Relaxed structures: Fm-3m CaS(100) on P21/c ZrO2(111)

6 cells of CaS(100) on 2 of ZrO2(111), with [011] along [10-1]; the film is strained by +3.4% and −1.0% in the plane and −0.2% along its normal. The learned potential PET-MAD placed the film on the substrate, for up to three pairs of terminations. DFT then relaxed up to 6 Å on each side of the interface, with the rest of the substrate held and the rest of the film rigid, and the same atoms of each slab alone.

The interface (42 Ca, 112 O, 42 S and 56 Zr atoms), relaxed in r2SCAN+rVV10:
252
Lattice="4.2106 6.7692 0 -10.4429 6.7692 0 0 0 51.84" pbc="T T F"
O -1.206 1.42 6.796
O -4.322 8.189 6.796
O -9.359 6.332 7.107
O -2.032 6.332 7.107
O -7.26 8.879 7.054
O 0.067 8.879 7.054
O -5.835 5.473 7.305
O 1.492 5.473 7.305
Zr -4.005 6.472 7.741
Zr 3.321 6.472 7.741
Zr -7.607 6.897 7.803
Zr -0.28 6.897 7.803
Zr -2.244 2.649 7.987
Zr -5.36 9.418 7.987
Zr 1.758 3.42 8.065
Zr -1.358 10.19 8.065
O -0.312 3.42 8.446
O -3.645 4.296 8.4
O -3.428 10.189 8.446
O -6.761 11.065 8.4
O -5.659 7.636 8.917
O 1.668 7.636 8.917
O -8.627 8.316 9.057
O -1.301 8.316 9.057
O -7.869 5.911 9.585
O -0.542 5.911 9.585
O -3.482 6.562 9.787
O 3.845 6.562 9.787
O -5.646 4.109 10.012
O 1.681 4.109 10.012
O -2.215 3.119 10.204
O -5.331 9.889 10.204
Zr -0.352 4.11 10.524
Zr -3.468 10.879 10.524
Zr -3.73 4.585 10.642
Zr -6.846 11.354 10.642
Zr -8.918 7.319 10.812
Zr -1.591 7.319 10.812
Zr -5.016 7.774 10.921
Zr 2.31 7.774 10.921
O -0.002 1.996 11.252
O -3.118 8.765 11.252
O -7.016 7.738 11.444
O 0.31 7.738 11.444
O -1.9 5.327 11.651
O -5.017 12.096 11.651
O -4.76 6.011 11.91
O 2.567 6.011 11.91
O -4.214 3.557 12.373
O -7.33 10.326 12.373
O 0.249 4.26 12.63
O -2.867 11.029 12.63
O -1.967 1.884 12.866
O -5.083 8.653 12.866
O -8.98 7.597 13.042
O -1.653 7.597 13.042
Zr -7.072 8.574 13.41
Zr 0.254 8.574 13.41
Zr -0.054 2.285 13.487
Zr -3.17 9.054 13.487
Zr -5.205 4.997 13.646
Zr 2.122 4.997 13.646
Zr -1.303 5.477 13.723
Zr -4.419 12.246 13.723
O -6.722 6.454 14.091
O 0.605 6.454 14.091
O -3.292 5.398 14.268
O -6.408 12.167 14.268
O 1.819 3.022 14.503
O -1.297 9.791 14.503
O -1.045 3.725 14.76
O -4.161 10.495 14.76
O -0.495 1.243 15.213
O -3.611 8.012 15.213
O -6.475 8.716 15.47
O 0.852 8.716 15.47
O -8.691 6.34 15.706
O -1.365 6.34 15.706
O -5.261 5.284 15.882
O 2.066 5.284 15.882
Zr -3.353 6.261 16.25
Zr -6.47 13.03 16.25
Zr -6.777 6.74 16.327
Zr 0.549 6.74 16.327
Zr -1.486 2.684 16.486
Zr -4.602 9.453 16.486
Zr -8.026 9.933 16.563
Zr -0.7 9.933 16.563
O -3.003 4.141 16.931
O -6.119 10.91 16.931
O 0.427 3.085 17.108
O -2.689 9.854 17.108
O -4.905 7.478 17.343
O 2.422 7.478 17.343
O -7.768 8.181 17.6
O -0.442 8.181 17.6
O -7.219 5.699 18.053
O 0.108 5.699 18.053
O -2.756 6.403 18.31
O -5.872 13.172 18.31
O -4.972 4.026 18.546
O 2.355 4.026 18.546
O -1.542 2.97 18.722
O -4.658 9.739 18.722
Zr 0.366 3.948 19.09
Zr -2.751 10.717 19.09
Zr -3.058 4.427 19.167
Zr -6.175 11.196 19.167
Zr -8.21 7.14 19.326
Zr -0.883 7.14 19.326
Zr -1.191 0.85 19.403
Zr -4.307 7.619 19.403
O 0.716 1.828 19.771
O -2.4 8.597 19.771
O -6.296 7.54 19.948
O 1.03 7.54 19.948
O -1.186 5.164 20.183
O -4.302 11.933 20.183
O -4.05 5.868 20.44
O 3.277 5.868 20.44
O -3.485 3.39 20.932
O -6.632 10.195 20.889
O -2.119 10.857 21.135
O 0.935 4.092 21.187
O -1.251 1.699 21.395
O -4.355 8.455 21.363
O -8.282 7.441 21.552
O -0.92 7.435 21.583
Zr -6.382 8.441 21.836
Zr 0.992 8.399 21.999
Zr -2.433 8.883 21.97
Zr 0.629 2.114 22.055
Zr -4.502 4.806 22.15
Zr 2.775 4.849 22.179
Zr -7.93 5.324 22.221
Zr -0.592 5.294 22.307
O -6.049 6.301 22.523
O 1.257 6.281 22.657
O -5.747 12.109 22.747
O -2.604 5.339 22.812
O -7.915 9.635 23.018
O -0.535 9.64 23.131
O -3.532 10.298 23.137
O -0.375 3.542 23.353
O -2.757 7.924 23.746
O 0.344 1.113 23.803
O -5.759 8.565 23.802
O -2.429 1.665 23.975
O -4.634 5.183 24.331
O -7.955 6.045 24.273
O 2.701 5.088 24.419
O -0.645 6.091 24.401
Zr -6.06 6.715 24.649
Zr -2.7 6.086 24.742
Zr -5.774 12.77 24.715
Zr 1.254 6.697 24.949
Zr -3.916 9.296 24.865
Zr -7.309 9.727 25.045
Zr -0.71 2.439 25.135
Zr -4.487 3.25 25.305
O -5.44 10.727 25.276
O -2.466 4.146 25.585
O -4.281 7.328 25.68
O -2.315 10.107 25.72
O 1.179 2.88 25.759
O 3.277 7.124 25.841
O -6.877 8.008 25.972
O 0.206 8.235 25.964
S 0.825 5.572 27.717
S -4.718 4.373 27.878
Ca -5.507 7.398 27.909
S -1.271 2.27 28.041
Ca 1.502 2.627 28.042
Ca -1.978 4.916 28.017
S -8.383 6.512 28.02
Ca -3.276 10.616 28.011
Ca 3.528 6.204 28.084
S -2.616 7.706 28.11
S -6.25 10.145 28.089
Ca 0.107 8.246 28.188
Ca -4.779 4.418 30.825
S -1.978 4.96 30.846
Ca 0.803 5.518 30.844
Ca -8.276 6.634 30.815
S -5.492 7.215 30.804
Ca -6.17 10.053 30.846
S -3.344 10.594 30.836
Ca -1.291 2.172 30.872
S 1.48 2.721 30.863
S 3.55 6.126 30.874
Ca -2.695 7.773 30.852
S 0.134 8.349 30.913
S -1.307 2.147 33.674
Ca 1.486 2.711 33.674
S -4.788 4.403 33.674
Ca -1.995 4.968 33.674
S 0.799 5.532 33.674
Ca 3.592 6.096 33.674
S -8.269 6.66 33.674
Ca -5.476 7.224 33.674
S -2.682 7.788 33.674
Ca 0.111 8.352 33.674
S -6.163 10.044 33.674
Ca -3.37 10.609 33.674
Ca -1.307 2.147 36.51
S 1.486 2.711 36.51
Ca -4.788 4.403 36.51
S -1.995 4.968 36.51
Ca 0.799 5.532 36.51
S 3.592 6.096 36.51
Ca -8.269 6.66 36.51
S -5.476 7.224 36.51
Ca -2.682 7.788 36.51
S 0.111 8.352 36.51
Ca -6.163 10.044 36.51
S -3.37 10.609 36.51
S -1.307 2.147 39.346
Ca 1.486 2.711 39.346
S -4.788 4.403 39.346
Ca -1.995 4.968 39.346
S 0.799 5.532 39.346
Ca 3.592 6.096 39.346
S -8.269 6.66 39.346
Ca -5.476 7.224 39.346
S -2.682 7.788 39.346
Ca 0.111 8.352 39.346
S -6.163 10.044 39.346
Ca -3.37 10.609 39.346
Ca -1.305 2.149 42.192
S 1.486 2.713 42.157
Ca -4.786 4.405 42.192
S -1.995 4.969 42.157
Ca 0.8 5.533 42.192
S 3.591 6.098 42.157
Ca -8.267 6.661 42.192
S -5.476 7.226 42.157
Ca -2.681 7.789 42.192
S 0.11 8.354 42.157
Ca -6.162 10.046 42.192
S -3.371 10.61 42.157
Ca 1.488 2.711 44.935
Ca -1.993 4.968 44.935
Ca 3.593 6.096 44.935
Ca -5.474 7.224 44.935
Ca 0.113 8.352 44.935
Ca -3.368 10.609 44.935
S -1.305 2.149 45.019
S -4.786 4.405 45.019
S 0.8 5.533 45.019
S -8.267 6.661 45.019
S -2.681 7.79 45.019
S -6.162 10.046 45.019

The strained slab of Fm-3m CaS(100) alone (42 Ca and 42 S atoms), relaxed in r2SCAN+rVV10:
84
Lattice="4.2106 6.7692 0 -10.4429 6.7692 0 0 0 30.24" pbc="T T F"
S -1.3 2.14 6.611
S -4.78 4.395 6.612
S 0.806 5.524 6.611
S -8.262 6.652 6.612
S -2.676 7.781 6.612
S -6.157 10.037 6.612
Ca 1.493 2.701 6.697
Ca -1.985 4.956 6.697
Ca 3.6 6.084 6.698
Ca -5.467 7.213 6.697
Ca 0.117 8.344 6.696
Ca -3.364 10.597 6.697
Ca -1.3 2.139 9.439
Ca -4.782 4.395 9.44
Ca 0.805 5.524 9.439
Ca -8.262 6.651 9.439
Ca -2.676 7.778 9.44
Ca -6.157 10.035 9.44
S 1.492 2.703 9.472
S -1.989 4.96 9.473
S 3.597 6.089 9.473
S -5.47 7.216 9.472
S 0.118 8.344 9.472
S -3.365 10.601 9.472
S -1.3 2.138 12.285
Ca 1.493 2.702 12.285
S -4.781 4.395 12.285
Ca -1.988 4.959 12.285
S 0.805 5.523 12.285
Ca 3.598 6.087 12.285
S -8.262 6.651 12.285
Ca -5.469 7.215 12.285
S -2.676 7.779 12.285
Ca 0.118 8.343 12.285
S -6.157 10.036 12.285
Ca -3.363 10.6 12.285
Ca -1.3 2.138 15.121
S 1.493 2.702 15.121
Ca -4.781 4.395 15.121
S -1.988 4.959 15.121
Ca 0.805 5.523 15.121
S 3.598 6.087 15.121
Ca -8.262 6.651 15.121
S -5.469 7.215 15.121
Ca -2.676 7.779 15.121
S 0.118 8.343 15.121
Ca -6.157 10.036 15.121
S -3.363 10.6 15.121
S -1.3 2.138 17.957
Ca 1.493 2.702 17.957
S -4.781 4.395 17.957
Ca -1.988 4.959 17.957
S 0.805 5.523 17.957
Ca 3.598 6.087 17.957
S -8.262 6.651 17.957
Ca -5.469 7.215 17.957
S -2.676 7.779 17.957
Ca 0.118 8.343 17.957
S -6.157 10.036 17.957
Ca -3.363 10.6 17.957
Ca -1.298 2.14 20.803
S 1.493 2.704 20.768
Ca -4.779 4.396 20.803
S -1.988 4.961 20.768
Ca 0.807 5.524 20.803
S 3.598 6.089 20.768
Ca -8.26 6.653 20.803
S -5.469 7.217 20.768
Ca -2.674 7.781 20.803
S 0.117 8.345 20.768
Ca -6.155 10.037 20.803
S -3.364 10.602 20.768
Ca 1.495 2.702 23.546
Ca -1.986 4.959 23.546
Ca 3.6 6.087 23.546
Ca -5.467 7.215 23.546
Ca 0.119 8.343 23.546
Ca -3.362 10.6 23.546
S -1.298 2.14 23.629
S -4.779 4.396 23.629
S 0.807 5.524 23.629
S -8.26 6.653 23.629
S -2.674 7.781 23.629
S -6.155 10.037 23.629
